Relaxed point defects in ZnO (P63mc)

Each is one defect in a periodic cell, named by the atoms that it adds and removes. Nearby atoms may have rearranged, and its site needn't be the most stable one. Unless it was free, the lattice is the bulk crystal's, which may come from another functional.

V in place of one Zn atom (O36VZn35, charge +2, atomic moments summing to 0.9 μB), relaxed in HSE06:
72
Lattice="9.7045 0 0 4.8523 8.4044 0 0 0 10.4244" pbc="T T T"
Zn 3.3 1.904 0.018
Zn 6.425 1.904 0.016
Zn 8.044 4.708 0.019
Zn 11.387 4.703 0.02
Zn 6.485 7.407 0.018
Zn 12.949 7.408 0.018
Zn 9.718 7.477 0.023
O 9.71 1.867 1.799
O 3.232 1.87 1.97
O 6.484 1.87 1.97
O 4.859 4.671 1.966
O 8.098 4.662 1.97
O 11.324 4.66 1.971
O 6.473 7.477 1.969
O 9.712 7.471 1.987
O 12.951 7.476 1.97
Zn 1.678 0.902 2.639
Zn 4.857 0.933 2.621
Zn 8.031 0.898 2.642
Zn 3.251 3.742 2.623
Zn 6.465 3.741 2.623
Zn 9.709 3.794 2.641
Zn 4.859 6.527 2.624
Zn 8.097 6.538 2.624
Zn 11.325 6.535 2.623
O 1.616 0.943 4.584
O 4.861 0.942 4.589
O 8.106 0.942 4.585
O 3.242 3.737 4.59
O 6.484 3.737 4.591
O 9.714 3.723 4.585
O 4.864 6.545 4.591
O 8.095 6.537 4.591
O 11.335 6.536 4.591
Zn 3.251 1.877 5.215
Zn 6.473 1.877 5.216
Zn 9.714 1.869 5.228
Zn 4.863 4.674 5.207
Zn 8.092 4.676 5.218
Zn 11.339 4.674 5.217
Zn 6.481 7.467 5.217
Zn 9.717 7.475 5.206
Zn 12.951 7.464 5.217
O 3.236 1.866 7.209
O 6.481 1.866 7.21
O 9.71 1.865 7.229
O 4.859 4.671 7.189
O 8.101 4.667 7.211
O 11.322 4.665 7.21
O 6.479 7.477 7.211
O 9.713 7.472 7.188
O 12.946 7.475 7.211
Zn 1.637 0.928 7.749
Zn 8.079 0.925 7.744
Zn 4.857 0.925 7.798
Zn 3.25 3.741 7.801
Zn 6.467 3.742 7.8
Zn 9.711 3.746 7.751
Zn 4.86 6.528 7.8
Zn 8.104 6.542 7.797
Zn 11.319 6.539 7.799
O 4.862 0.933 9.792
O 3.239 3.736 9.788
O 6.49 3.736 9.788
O 8.107 6.544 9.792
O 11.326 6.541 9.794
O 4.866 6.552 9.788
O 1.503 1.018 9.853
O 8.219 1.008 9.858
O 9.722 3.586 9.852
V 9.712 1.866 10.414
Zn 4.864 4.674 10.418

V in place of one Zn atom (O36VZn35, charge +1, atomic moments summing to 1.9 μB), loosely relaxed in HSE06:
72
Lattice="9.7045 0 0 4.8523 8.4044 0 0 0 10.4244" pbc="T T T"
Zn 3.264 1.871 0.012
Zn 6.443 1.87 0.011
Zn 8.068 4.681 0.012
Zn 11.348 4.678 0.012
Zn 6.481 7.431 0.011
Zn 12.936 7.432 0.011
Zn 9.709 7.463 0.014
O 9.702 1.856 1.885
O 3.225 1.856 1.979
O 6.475 1.856 1.979
O 4.851 4.66 1.974
O 8.09 4.652 1.979
O 11.315 4.652 1.979
O 6.467 7.465 1.979
O 9.703 7.459 1.984
O 12.939 7.465 1.978
Zn 1.629 0.912 2.627
Zn 4.849 0.922 2.614
Zn 8.068 0.912 2.629
Zn 3.237 3.727 2.614
Zn 6.462 3.727 2.614
Zn 9.702 3.738 2.629
Zn 4.85 6.522 2.614
Zn 8.085 6.524 2.617
Zn 11.318 6.524 2.616
O 1.61 0.931 4.591
O 4.854 0.929 4.587
O 8.098 0.931 4.592
O 3.237 3.728 4.588
O 6.472 3.728 4.588
O 9.707 3.715 4.592
O 4.855 6.531 4.588
O 8.088 6.527 4.59
O 11.325 6.527 4.589
Zn 3.24 1.864 5.213
Zn 6.469 1.864 5.214
Zn 9.707 1.858 5.243
Zn 4.855 4.664 5.214
Zn 8.087 4.661 5.215
Zn 11.328 4.662 5.215
Zn 6.472 7.46 5.216
Zn 9.708 7.464 5.209
Zn 12.942 7.459 5.214
O 3.232 1.857 7.2
O 6.47 1.856 7.2
O 9.703 1.854 7.239
O 4.852 4.659 7.195
O 8.089 4.656 7.201
O 11.319 4.657 7.201
O 6.47 7.461 7.202
O 9.704 7.459 7.19
O 12.938 7.46 7.2
Zn 1.633 0.913 7.792
Zn 4.85 0.918 7.806
Zn 8.068 0.911 7.789
Zn 3.238 3.727 7.812
Zn 6.464 3.726 7.812
Zn 9.704 3.74 7.792
Zn 4.851 6.522 7.812
Zn 8.091 6.526 7.807
Zn 11.316 6.526 7.808
O 4.853 0.922 9.794
O 1.57 0.956 9.824
O 8.137 0.954 9.824
O 3.234 3.724 9.796
O 6.479 3.724 9.796
O 9.708 3.666 9.825
O 4.856 6.538 9.796
O 8.095 6.53 9.793
O 11.321 6.528 9.795
V 9.704 1.856 10.396
Zn 4.857 4.663 10.423
